Relaxed structures: Hf(0001) on Ta2C(01−11) (anti-CdI2 structure)

The metal film is strained to fit the substrate, and the learned potential PET-MAD placed it. DFT then relaxed the substrate's upper half and the film's two nearest planes, with the rest of the film rigid.

The substrate's slab alone (24 C and 48 Ta atoms), relaxed in r2SCAN+rVV10:
72
Lattice="-7.757 5.6171 0 -3.1028 -11.2343 0 0 0 28.4052" pbc="T T F"
C -6.205 -8.689 5.5
C -3.103 -8.689 5.5
C -7.757 -3.072 5.5
C -4.654 -3.072 5.5
C -1.551 -3.072 5.5
C -6.205 2.546 5.5
Ta -9.308 -4.563 5.564
Ta -6.205 -4.563 5.564
Ta -3.102 -4.563 5.564
Ta -7.757 1.054 5.564
Ta -4.654 1.054 5.564
Ta -1.551 1.054 5.564
Ta -7.757 -7.21 5.847
Ta -4.654 -7.21 5.847
Ta -9.308 -1.592 5.847
Ta -6.206 -1.592 5.847
Ta -3.103 -1.592 5.847
Ta -7.757 4.025 5.847
Ta -6.206 -8.91 7.819
Ta -3.103 -8.91 7.819
Ta -7.757 -3.292 7.819
Ta -4.654 -3.292 7.819
Ta -1.552 -3.292 7.819
Ta -6.206 2.325 7.819
C -7.757 -7.378 7.987
C -4.654 -7.378 7.987
C -9.308 -1.761 7.987
C -6.206 -1.761 7.987
C -3.103 -1.761 7.987
C -7.757 3.856 7.987
Ta -9.308 -5.849 8.174
Ta -6.206 -5.849 8.174
Ta -3.103 -5.849 8.174
Ta -7.757 -0.232 8.174
Ta -4.654 -0.232 8.174
Ta -1.551 -0.232 8.174
Ta -7.757 -7.621 10.16
Ta -4.654 -7.621 10.16
Ta -9.308 -2.004 10.16
Ta -6.206 -2.004 10.16
Ta -3.103 -2.004 10.16
Ta -7.757 3.613 10.16
C -9.309 -6.092 10.347
C -6.206 -6.092 10.347
C -3.103 -6.092 10.347
C -7.757 -0.475 10.347
C -4.654 -0.475 10.347
C -1.551 -0.475 10.347
Ta -3.103 -10.178 10.515
Ta -7.757 -4.561 10.515
Ta -4.654 -4.561 10.515
Ta -1.551 -4.561 10.515
Ta -6.205 1.056 10.515
Ta -3.103 1.057 10.515
Ta -9.308 -6.261 12.488
Ta -6.205 -6.261 12.488
Ta -3.103 -6.261 12.488
Ta -7.757 -0.644 12.488
Ta -4.654 -0.644 12.488
Ta -1.551 -0.644 12.488
C -3.103 -10.399 12.834
Ta -4.654 -8.907 12.77
C -7.757 -4.781 12.834
C -4.654 -4.781 12.834
C -1.551 -4.781 12.834
Ta -9.309 -3.29 12.77
Ta -6.206 -3.29 12.77
Ta -3.103 -3.29 12.77
C -6.206 0.836 12.834
C -3.103 0.836 12.834
Ta -7.757 2.328 12.77
Ta -4.654 2.328 12.77

The strained film alone (48 Hf atoms), relaxed in r2SCAN+rVV10:
48
Lattice="-7.757 5.6171 0 -3.1028 -11.2343 0 0 0 28.4052" pbc="T T F"
Hf -4.341 -9.505 15.169
Hf -6.926 -7.633 15.169
Hf -4.211 -6.229 15.169
Hf -9.512 -5.76 15.169
Hf -1.496 -4.824 15.169
Hf -6.797 -4.356 15.169
Hf -4.082 -2.952 15.169
Hf -9.383 -2.484 15.169
Hf -1.367 -1.548 15.169
Hf -6.668 -1.08 15.169
Hf -3.953 0.325 15.169
Hf -6.538 2.197 15.169
Hf -5.072 -7.865 17.533
Hf -2.357 -6.46 17.533
Hf -7.658 -5.992 17.533
Hf -4.943 -4.588 17.533
Hf -10.243 -4.12 17.533
Hf -2.228 -3.184 17.533
Hf -7.528 -2.716 17.533
Hf -4.813 -1.311 17.533
Hf -2.098 0.093 17.533
Hf -7.399 0.561 17.533
Hf -4.684 1.965 17.533
Hf -7.27 3.838 17.533
Hf -4.399 -9.439 20.162
Hf -6.985 -7.567 20.162
Hf -4.27 -6.162 20.162
Hf -9.57 -5.694 20.162
Hf -1.555 -4.758 20.162
Hf -6.855 -4.29 20.162
Hf -4.14 -2.886 20.162
Hf -9.441 -2.417 20.162
Hf -1.425 -1.481 20.162
Hf -6.726 -1.013 20.162
Hf -4.011 0.391 20.162
Hf -6.597 2.263 20.162
Hf -5.218 -7.723 22.676
Hf -2.503 -6.318 22.676
Hf -7.803 -5.85 22.676
Hf -5.089 -4.446 22.676
Hf -10.389 -3.978 22.676
Hf -2.374 -3.042 22.676
Hf -7.674 -2.574 22.676
Hf -4.959 -1.169 22.676
Hf -2.244 0.235 22.676
Hf -7.545 0.703 22.676
Hf -4.83 2.107 22.676
Hf -7.416 3.98 22.676
